Relaxed structures: amorphous Si95B5 oxynitride with 20% N

A learned potential made each cell by melting and quenching, and DFT then relaxed it at 0 K.

A cell of the glass, with its volume free (B2N12O49Si32), relaxed in r2SCAN+rVV10:
95
Lattice="11.0807 0 0 0 11.0807 0 0 0 11.0807" pbc="T T T"
Si 3.467 10.516 0.067
O 1.899 10.907 0.288
Si 1.659 1.442 0.459
O 7.889 8.264 0.511
O 10.183 10.554 0.618
O 0.258 2.038 0.948
O 7.337 5.888 0.946
O 10.951 6.225 0.852
Si 3.675 5.412 0.964
N 2.117 4.539 1.065
O 4.477 3.979 1.231
O 4.513 10.671 1.299
N 5.421 8.213 1.528
Si 6.97 7.371 1.554
N 2.704 1.72 1.799
Si 0.647 5.169 1.774
Si 3.134 3.353 1.977
O 10.541 4.094 2.189
Si 10.312 10.887 2.204
Si 10.78 2.522 2.445
O 3.659 6.247 2.418
Si 5.282 9.745 2.395
O 9.697 1.301 2.576
O 6.825 10.154 2.7
O 0.816 10.867 2.738
O 9.446 9.742 2.944
O 1.163 5.88 3.137
O 7.187 7.175 3.098
Si 1.831 0.995 3.19
N 3.079 3.891 3.627
Si 2.711 5.592 3.608
N 0.828 2.306 3.7
Si 8.051 9.97 3.75
O 4.47 10.081 3.801
O 8.266 0.236 4.579
N 2.871 1.172 4.565
Si 2.167 2.854 4.667
Si 7.46 7.254 4.684
O 8.825 6.4 4.788
O 7.772 8.837 4.851
Si 4.035 11.057 5.065
O 2.651 6.082 5.166
O 9.126 3.94 5.709
N 6.241 6.795 5.714
O 5.357 0.632 5.786
O 0.02 5.657 5.752
Si 9.506 5.494 5.909
Si 8.864 0.498 6.036
O 1.819 3.731 5.999
O 3.291 10.052 6.13
O 10.162 1.497 6.195
Si 1.545 5.356 6.153
O 5.385 3.221 6.561
O 0.604 9.982 6.64
Si 6.163 1.724 6.706
N 7.818 1.692 6.658
Si 9.216 2.739 6.801
B 5.676 6.65 6.847
O 9.111 10.18 6.827
Si 2.116 9.906 7.223
O 8.895 6.017 7.327
O 1.674 5.985 7.639
Si 10.422 9.661 7.623
O 3.312 2.34 8.008
O 5.058 6.494 7.995
N 10.606 7.973 7.951
Si 4.785 2.975 8.078
O 2.194 8.499 8.058
O 2.117 0.056 8.247
O 5.779 1.692 8.337
N 9.608 3.347 8.285
Si 1.092 7.336 8.365
Si 9.243 7.074 8.481
O 8.051 8.132 8.795
Si 2.838 1.215 9.051
O 4.769 4.168 9.143
O 10.405 10.455 9.066
Si 5.302 5.662 9.404
O 6.916 5.604 9.556
Si 9.143 2.89 9.723
O 0.859 6.881 9.917
O 3.963 0.452 9.975
N 9.501 6.29 10.003
O 5.839 8.561 9.975
O 1.89 2.054 10.07
Si 7.435 8.832 10.125
O 7.966 10.35 10.124
O 9.216 1.446 10.334
Si 9.471 10.933 10.3
B 10.813 6.467 10.602
Si 8.115 5.457 10.665
O 8.539 3.883 10.825
N 4.424 6.331 10.756
O 3.414 8.928 10.809
Si 4.723 8.025 11.055

A cell of the glass, with its volume free (BN13O52Si35), relaxed in r2SCAN+rVV10:
101
Lattice="11.3992 0 0 0 11.3992 0 0 0 11.3992" pbc="T T T"
O 7.226 2.1 0.089
O 2.668 0.202 0.226
Si 7.221 6.325 0.205
Si 9.217 8.52 0.338
O 8.743 6.937 0.354
O 4.659 1.689 0.935
Si 10.064 3.123 1.008
N 11.378 3.903 1.386
Si 2.877 5.531 1.355
Si 1.933 10.849 1.434
O 0.277 10.948 1.403
O 3.95 6.746 1.501
O 2.203 9.214 1.621
Si 7.407 2.207 1.68
O 6.541 6.172 1.653
O 9.835 8.968 1.75
O 8.794 3.025 1.995
Si 4.64 2.771 2.102
N 3.585 4.118 2.064
O 7.574 0.714 2.271
O 1.583 5.797 2.333
O 6.223 3.07 2.356
Si 5.295 6.944 2.376
Si 10.786 10.057 2.479
O 5.594 8.526 2.607
Si 0.522 4.61 2.775
N 2.385 11.124 3.111
Si 2.016 9.408 3.263
O 9.792 11.046 3.297
O 5.043 11.041 3.446
N 3.871 2.109 3.488
O 0.399 9.296 3.519
Si 8.222 11.339 3.524
Si 2.988 3.562 3.645
O 1.386 3.533 3.692
O 5.155 6.27 3.823
Si 5.814 9.653 3.756
O 7.397 9.995 3.839
Si 3.696 0.478 3.89
O 10.826 5.167 3.877
O 2.946 8.551 4.228
O 8.104 0.959 4.791
O 3.537 4.436 4.888
O 9.895 2.913 4.976
Si 10.167 4.522 5.189
Si 4.643 5.57 5.174
O 5.287 9.103 5.211
O 8.676 5.201 5.431
O 3.578 0.373 5.505
Si 3.859 8.422 5.594
Si 8.878 1.947 5.744
O 5.971 4.83 5.781
N 3.968 6.776 6.129
Si 7.436 4.755 6.373
O 7.784 3.083 6.568
O 11.025 4.619 6.566
O 7.701 7.781 6.695
O 1.265 6.609 6.834
N 2.948 8.818 6.966
Si 3.627 0.709 7.075
O 8.144 10.404 7.217
N 9.174 1.433 7.329
Si 2.741 7.132 7.305
O 3.802 2.309 7.36
Si 0.059 5.833 7.577
O 10.08 6.682 7.702
O 2.316 11.388 7.73
O 4.954 0.054 7.78
B 8.325 2.476 7.83
Si 7.488 9.044 7.752
Si 8.481 6.865 7.893
N 7.576 5.382 7.963
Si 2.378 9.805 8.246
Si 9.012 11.364 8.263
O 10.402 10.506 8.399
Si 3.998 3.067 8.792
O 2.988 6.633 8.828
O 2.793 4.098 8.939
N 6.224 9.395 8.877
O 5.429 3.868 8.955
N 8.297 8.095 9.029
N 1.146 8.988 8.97
N 7.961 2.931 9.082
O 0.613 5.44 9.066
Si 5.007 10.517 9.115
Si 6.979 4.331 9.235
Si 11.08 9.43 9.347
O 3.578 9.83 9.353
Si 2.18 5.436 9.59
N 8.409 0.274 9.739
O 3.742 1.959 9.933
Si 7.078 8.603 10.119
Si 8.347 1.771 10.346
O 5.202 11.31 10.531
O 7.244 4.959 10.715
O 10.387 8.853 10.655
O 6.271 7.351 10.762
O 9.767 2.362 11.043
Si 4.053 0.899 11.094
O 2.421 5.453 11.186
O 7.835 9.319 11.384

A cell of the glass, with its volume free (B2N12O49Si32), relaxed in r2SCAN+rVV10:
95
Lattice="10.9678 0 0 0 10.9678 0 0 0 10.9678" pbc="T T T"
Si 10.552 8.949 0.037
Si 2.167 10.387 0.136
Si 2.344 2.229 0.185
O 7.646 5.238 0.226
Si 3.817 7.626 0.535
O 6.989 10.948 0.536
O 2.624 6.572 0.605
N 3.353 9.258 0.554
O 0.692 9.937 0.677
N 2.821 3.841 0.821
Si 1.809 5.194 0.753
N 2.619 0.802 1.093
N 10.074 7.929 1.374
B 6.608 10.09 1.5
O 0.68 5.436 1.849
O 7.369 8.984 1.809
Si 7.71 5.264 1.864
N 4.504 7.765 2.125
Si 4.086 9.443 2.096
O 5.424 10.353 2.129
O 9.183 5.659 2.345
Si 10.54 6.502 2.307
Si 8.909 8.858 2.311
O 7.549 3.747 2.453
O 6.744 6.381 2.54
O 9.404 10.372 2.528
Si 2.262 0.542 2.748
O 0.692 0.598 2.993
O 4.711 3.283 3.144
O 2.998 10.077 3.128
O 9.33 1.834 3.24
Si 5.536 7.161 3.339
Si 10.156 0.469 3.474
Si 8.234 2.926 3.669
O 2.676 5.173 3.698
O 2.835 1.605 3.804
O 8.847 8.178 3.768
N 0.136 6.764 3.952
Si 4.142 4.52 4.109
Si 4.28 2.099 4.286
O 5.03 5.884 4.275
O 5.687 8.553 4.291
O 7.042 2.182 4.478
O 9.042 3.941 4.644
Si 1.576 5.987 4.598
N 5.205 0.659 4.846
Si 9.776 7.436 4.855
O 10.231 0.01 5.03
Si 5.177 9.827 5.288
B 6.378 1.393 5.375
O 4.076 3.396 5.373
O 1.007 4.735 5.515
O 8.71 6.395 5.53
O 2.412 7.066 5.488
Si 8.701 4.839 5.93
O 3.768 9.269 5.863
O 10.302 8.476 5.966
Si 10.115 10.051 6.35
O 7.375 4.161 6.58
Si 3.148 7.972 6.62
O 6.19 9.808 6.561
N 6.742 1.41 6.779
O 8.656 10.308 6.927
Si 0.467 4.793 7.003
O 9.854 4.744 7.076
Si 7.192 10.799 7.354
Si 7.438 2.807 7.488
O 4.266 7.097 7.466
O 0.232 10.331 7.519
O 1.253 6.075 7.697
O 2.141 8.542 7.73
O 8.957 2.208 7.847
O 1.052 3.748 8.183
Si 1.144 9.477 8.559
Si 1.916 5.201 8.888
O 6.191 5.73 8.888
Si 4.69 6.359 8.851
O 7.193 10.692 8.967
N 7.193 3.253 9.162
N 3.563 5.061 9.16
Si 8.745 2.569 9.439
O 2.018 10.49 9.485
O 0.258 8.503 9.571
Si 0.322 3.535 9.875
O 9.706 3.77 9.859
O 3.602 2.353 10.014
Si 6.685 4.64 10.015
N 0.963 5.086 10.246
O 4.669 7.34 10.155
Si 8.076 10.845 10.322
O 8.871 1.278 10.363
N 0.82 2.168 10.547
Si 3.929 3.88 10.457
O 9.143 9.663 10.58
O 5.4 4.253 10.93

A cell of the glass, with its volume free (B2N14O52Si35), relaxed in r2SCAN+rVV10:
103
Lattice="11.4941 0 0 0 11.4941 0 0 0 11.4941" pbc="T T T"
O 8.024 4.5 0.018
N 1.11 9.794 0.006
O 11.363 0.701 0.115
Si 11.039 10.594 0.055
O 6.067 2.705 0.432
O 1.836 4.862 0.489
Si 6.505 4.274 0.555
Si 9.55 4.442 0.554
O 10.128 2.922 0.697
O 5.326 7.572 0.71
Si 6.437 8.746 0.954
Si 1.576 8.919 1.419
N 10.026 10.246 1.44
N 0.94 7.329 1.55
O 3.183 8.732 1.518
O 5.544 9.983 1.598
Si 1.653 5.822 1.796
Si 4.182 7.479 1.873
O 6.304 4.781 2.067
O 9.501 4.928 2.086
N 7.537 8.258 2.159
Si 9.067 8.999 2.348
N 3.243 6.103 2.368
O 10.016 7.706 2.609
O 0.566 5.072 2.76
N 0.662 9.479 2.841
Si 0.092 7.843 2.939
Si 10.793 10.554 3.033
Si 5.202 10.327 3.162
O 5.15 0.427 3.342
Si 10.535 4.782 3.305
N 5.087 7.382 3.394
O 6.121 2.705 3.641
Si 6.188 4.283 3.602
O 11.401 0.408 3.723
Si 6.664 8.021 3.683
O 3.773 9.776 3.764
N 9.314 9.971 3.838
Si 3.969 6.143 3.944
O 10.71 3.352 4.016
O 7.675 0.599 4.145
N 6.484 9.67 4.1
Si 6.195 1.264 4.258
O 4.855 4.85 4.327
O 0.528 7.184 4.306
O 7.505 4.683 4.4
O 9.867 5.754 4.448
Si 7.872 10.54 4.652
Si 0.998 0.879 4.823
O 7.606 7.254 4.757
O 2.3 11.486 4.918
Si 8.376 5.854 5.063
O 2.841 6.352 5.094
Si 3.206 10.176 5.229
Si 11.396 3.4 5.519
Si 1.235 6.32 5.46
O 0.749 4.808 5.632
O 5.766 1.133 5.825
N 0.876 2.105 5.809
O 2.206 9.243 6.093
O 4.529 10.347 6.125
N 7.434 10.517 6.381
O 10.128 3.472 6.516
Si 5.8 11.207 6.638
O 8.439 5.57 6.652
O 0.782 7.191 6.768
Si 1.882 8.247 7.334
Si 9.25 4.416 7.459
O 9.907 9.838 7.624
Si 8.467 10.63 7.739
O 8.676 0.728 7.943
N 3.083 7.433 8.051
O 8.241 3.408 8.231
O 5.343 11.477 8.172
O 10.249 5.145 8.467
O 0.984 9.221 8.641
Si 8.445 1.967 8.943
Si 10.669 9.19 8.933
O 7.731 9.988 9.034
Si 2.677 6.591 9.386
N 10.381 7.708 9.471
O 1.09 5.714 9.58
Si 10.762 6.169 9.586
O 3.131 10.367 9.593
Si 4.648 10.969 9.552
O 4.813 3.272 9.71
O 3.591 5.319 9.738
O 7.086 1.702 9.774
O 9.794 1.98 9.827
B 6.932 9.619 10.044
O 5.566 9.739 10.047
Si 1.997 9.309 10.092
O 10.446 10.345 10.066
B 4.646 4.568 10.154
O 4.755 0.761 10.539
Si 5.677 2.094 10.463
O 0.661 3.005 10.499
O 2.447 7.787 10.522
Si 0.759 4.587 10.83
Si 10.869 2.102 11.008
O 5.515 5.1 11.065
N 10.685 5.254 11.062
O 7.428 9.094 11.207

A cell of the glass, with its volume free (B2N12O51Si33), relaxed in r2SCAN+rVV10:
98
Lattice="10.5912 0 0 0 10.5912 0 0 0 10.5912" pbc="T T T"
O 2.147 4.741 0.089
Si 4.896 2.371 0.151
O 10.049 10.075 0.193
Si 7.172 9.126 0.305
Si 4.72 7.566 0.554
N 4.483 3.829 0.94
O 10.115 4.387 0.93
Si 10.459 8.628 0.877
O 1.419 8.575 1.126
Si 2.665 9.602 1.127
Si 5.827 4.885 1.177
O 7.674 7.841 1.19
O 5.366 1.337 1.309
Si 2.842 4.081 1.418
O 7.335 10.343 1.354
O 5.414 6.424 1.473
O 3.831 8.525 1.518
N 1.551 3.007 2.031
O 2.333 0.315 2.057
O 9.789 8.498 2.332
Si 6.382 0.628 2.356
Si 0.089 3.939 2.369
O 6.555 4.342 2.543
Si 8.392 7.721 2.632
O 3.017 5.121 2.671
Si 1.616 1.536 2.908
O 9.354 3.354 3.086
O 8.689 6.198 3.053
N 7.333 1.75 3.264
O 5.438 10.255 3.302
N 10.583 1.174 3.523
N 0.465 5.167 3.501
Si 6.393 3.162 3.629
Si 9.031 2.011 3.946
O 4.84 2.773 3.871
Si 2.069 5.565 3.896
O 7.675 8.328 3.945
O 2.306 7.162 4.053
O 1.242 9.531 4.204
O 2.51 1.795 4.26
Si 9.73 5.921 4.281
Si 0.188 0.048 4.748
O 10.386 7.308 4.85
Si 1.239 8.061 4.83
Si 5.292 9.985 4.916
Si 3.896 2.104 5.048
O 9.402 9.905 5.026
O 6.814 3.741 5.172
O 4.838 8.422 5.309
Si 8.047 9.154 5.294
O 2.293 4.951 5.378
O 8.877 5.335 5.54
O 6.801 10.113 5.504
N 8.845 2.079 5.599
N 4.528 0.687 5.715
O 6.437 6.279 5.946
O 0.732 0.599 6.17
Si 7.411 5.013 6.164
O 3.833 3.226 6.287
Si 5.22 7.287 6.439
O 1.622 8.306 6.387
Si 7.522 2.512 6.457
Si 3.196 4.68 6.701
O 8.239 8.456 6.744
O 6.406 1.56 7.047
B 5.173 0.856 7.109
N 4.031 6.219 7.056
N 7.416 3.962 7.551
Si 0.605 0.556 7.73
O 5.82 8.134 7.707
O 10.305 7.081 7.812
Si 0.97 8.048 7.808
Si 7.365 8.315 8.104
N 4.657 0.328 8.248
N 2.548 4.771 8.326
O 0.258 9.508 8.305
O 1.944 1.003 8.382
O 9.774 0.957 8.463
Si 3.258 6.353 8.614
O 7.873 6.926 8.789
O 2.125 7.528 8.769
Si 3.352 0.605 9.145
Si 9.434 6.665 9.113
O 9.606 5.114 9.16
Si 7.21 3.653 9.301
N 7.929 9.461 9.318
Si 9.458 10.185 9.292
O 0.764 3.301 9.384
B 1.837 4.184 9.442
O 6.04 2.573 9.611
O 8.607 2.936 9.839
O 4.142 6.674 9.914
Si 9.949 3.822 10.029
O 3.485 1.936 10.115
O 2.921 10.021 10.192
O 6.805 4.817 10.427
O 10.021 7.483 10.389
O 5.721 8.64 10.439

A cell of the glass, with its volume free (BN13O52Si35), relaxed in r2SCAN+rVV10:
101
Lattice="11.3508 0 0 0 11.3508 0 0 0 11.3508" pbc="T T T"
Si 3.3 0.362 0.018
O 2.612 7.421 0.3
Si 1.243 10.423 0.314
B 8.219 7.869 0.575
O 3.452 1.779 0.796
Si 6.694 3.222 0.846
N 2.877 10.377 1.097
O 6.305 10.549 1.059
O 0.312 2.493 1.188
O 7.144 1.763 1.25
N 0.187 10.646 1.596
Si 7.301 0.244 1.805
O 7.312 4.312 1.845
Si 2.192 7.214 1.823
O 8.594 8.273 1.769
O 8.883 11.293 1.769
O 2.053 5.723 2.266
O 0.863 8.02 2.266
Si 3.363 2.119 2.379
O 3.59 8.016 2.532
Si 3.268 9.821 2.645
Si 10.276 11.278 2.568
Si 0.572 2.291 2.793
O 3.341 3.665 2.773
O 1.971 1.462 2.945
O 6.206 8.258 2.904
Si 0.547 9.507 2.869
O 4.682 1.498 3.036
O 5.42 5.794 2.985
O 10.653 1.383 3.235
Si 6.922 5.116 3.194
Si 7.781 7.952 3.179
O 6.854 0.126 3.345
Si 4.97 7.325 3.326
O 7.936 6.36 3.428
O 0.814 3.733 3.49
Si 2.222 4.635 3.496
O 4.505 10.314 3.495
O 1.97 9.818 3.605
N 10.522 9.99 3.707
Si 5.347 0.302 3.887
O 7.071 4.086 4.401
O 8.274 8.832 4.408
N 2.641 5.354 4.901
O 4.541 7.413 4.859
Si 9.745 9.242 5.01
O 10.519 7.833 5.298
O 5.326 0.643 5.428
O 7.863 1.596 5.389
Si 7.702 3.198 5.617
Si 3.751 6.216 5.676
O 9.192 3.831 5.913
O 5.185 5.316 6.28
O 9.731 10.145 6.319
Si 6.57 1.137 6.399
O 0.574 3.303 6.509
N 6.346 2.9 6.707
Si 11.066 7.318 6.743
O 3.498 3.146 6.791
Si 10.522 4.137 6.821
O 10.794 5.728 6.846
O 1.311 7.647 6.78
Si 4.98 3.765 7.139
N 3.671 6.854 7.289
Si 1.958 3.038 7.4
N 6.761 0.071 7.578
Si 5.125 6.181 7.836
O 10.445 8.239 7.917
Si 10.218 9.894 7.899
Si 2.31 7.474 8.032
O 1.903 1.593 8.122
O 10.022 3.709 8.311
O 6.237 7.177 8.439
N 0.087 10.872 8.384
O 1.857 4.191 8.503
N 5.023 4.674 8.605
Si 7.858 0.02 8.758
O 8.885 10.121 8.78
O 8.747 1.432 8.925
Si 0.976 0.646 9.078
O 2.672 8.724 9.069
Si 9.73 2.548 9.357
N 1.554 6.614 9.372
O 11.304 1.989 9.837
Si 1.864 5.02 9.866
Si 6.298 7.491 10.081
O 7.206 11.243 10.243
Si 4.85 4.761 10.323
Si 1.875 7.998 10.32
O 5.64 8.963 10.345
O 4.609 0.025 10.522
N 1.793 0.256 10.554
O 3.245 4.743 10.659
O 5.302 6.324 10.66
O 0.676 4.455 10.837
N 7.806 7.435 10.797
Si 5.932 10.484 10.807
O 9.611 3.234 10.865
O 0.8 9.042 10.922
N 5.68 3.541 11.046
Si 11.232 3.114 11.161
